Relaxed structures from a DFT study of a free-standing (001) film of 3 cation layers cut from monoclinic (P21/c) Hf0.5Zr0.5O2; Hf and Zr in alternate planes, bare

They can include metastable forms, forms that only their symmetry keeps from distorting, and reference structures, such as a clean host or a free molecule. Many lattices were held, and may come from another functional. Learned potentials proposed many of the starting structures, and made any amorphous part.

A film (3 Hf, 12 O and 3 Zr atoms), relaxed in r2SCAN+rVV10:
18
Lattice="5.1087 0 0 0 5.2076 0 0 0 21.4" pbc="T T F"
O 4.078 1.482 6.988
O 1.304 4.179 7.317
Hf 2.857 0.226 7.924
Zr 0.117 2.777 8.113
O 1.609 1.537 8.666
O 3.623 3.853 9.037
O 3.973 1.179 9.552
O 0.88 3.58 10.066
Hf 2.534 2.393 10.438
Zr 4.811 5.01 10.896
O 1.271 1.053 11.268
O 3.13 3.934 11.778
O 3.707 1.382 12.098
O 0.382 4.35 12.859
Hf 2.088 0.334 13.081
Zr 3.908 3.024 13.504
O 2.14 2.033 14.034
O 3.149 4.522 14.412

A film (3 Hf, 12 O and 3 Zr atoms), relaxed in r2SCAN+rVV10:
18
Lattice="5.1087 0 0 0 5.2076 0 0 0 21.4" pbc="T T F"
O 4.139 1.927 6.985
O 0.066 4.68 7.41
Hf 3.395 0.443 7.973
Zr 0.128 2.944 8.266
O 1.836 1.709 8.568
O 3.55 3.971 9.281
O 4.169 1.332 9.635
O 0.903 3.594 10.165
Hf 2.514 2.416 10.51
Zr 4.789 4.985 10.972
O 1.358 0.958 11.329
O 3.303 3.803 11.853
O 3.682 1.279 12.368
O 0.587 4.162 12.772
Hf 2.1 0.19 13.248
Zr 4.458 2.843 13.536
O 0.949 1.585 14.081
O 3.237 4.154 14.415

A film (3 Hf, 12 O and 3 Zr atoms), relaxed in r2SCAN+rVV10:
18
Lattice="5.1087 0 0 0 5.2076 0 0 0 21.2" pbc="T T F"
O 4.198 1.559 6.997
O 1.663 4.186 7.017
Hf 2.976 0.304 7.89
Zr 0.419 2.9 7.861
O 1.517 1.417 8.726
O 4.072 4.029 8.702
O 3.809 1.14 9.73
O 1.26 3.729 9.754
Hf 2.379 2.242 10.602
Zr 4.931 4.851 10.605
O 0.959 1.131 11.474
O 3.499 3.724 11.457
O 3.259 1.398 12.469
O 0.695 4.014 12.499
Hf 1.802 0.282 13.308
Zr 4.356 2.877 13.343
O 0.58 1.538 14.203
O 3.111 4.163 14.186

A film (3 Hf, 12 O and 3 Zr atoms), relaxed in r2SCAN+rVV10:
18
Lattice="5.1087 0 0 0 5.2076 0 0 0 21.2" pbc="T T F"
O 4.224 1.534 7
O 1.691 4.159 7.02
Hf 3.003 0.278 7.893
Zr 0.447 2.874 7.865
O 1.545 1.392 8.733
O 4.104 4.008 8.705
O 3.845 1.126 9.726
O 1.298 3.715 9.749
Hf 2.42 2.232 10.6
Zr 4.975 4.842 10.6
O 0.994 1.128 11.473
O 3.541 3.716 11.451
O 3.293 1.395 12.468
O 0.733 4.012 12.496
Hf 1.834 0.284 13.308
Zr 4.389 2.879 13.337
O 0.612 1.54 14.2
O 3.146 4.164 14.18
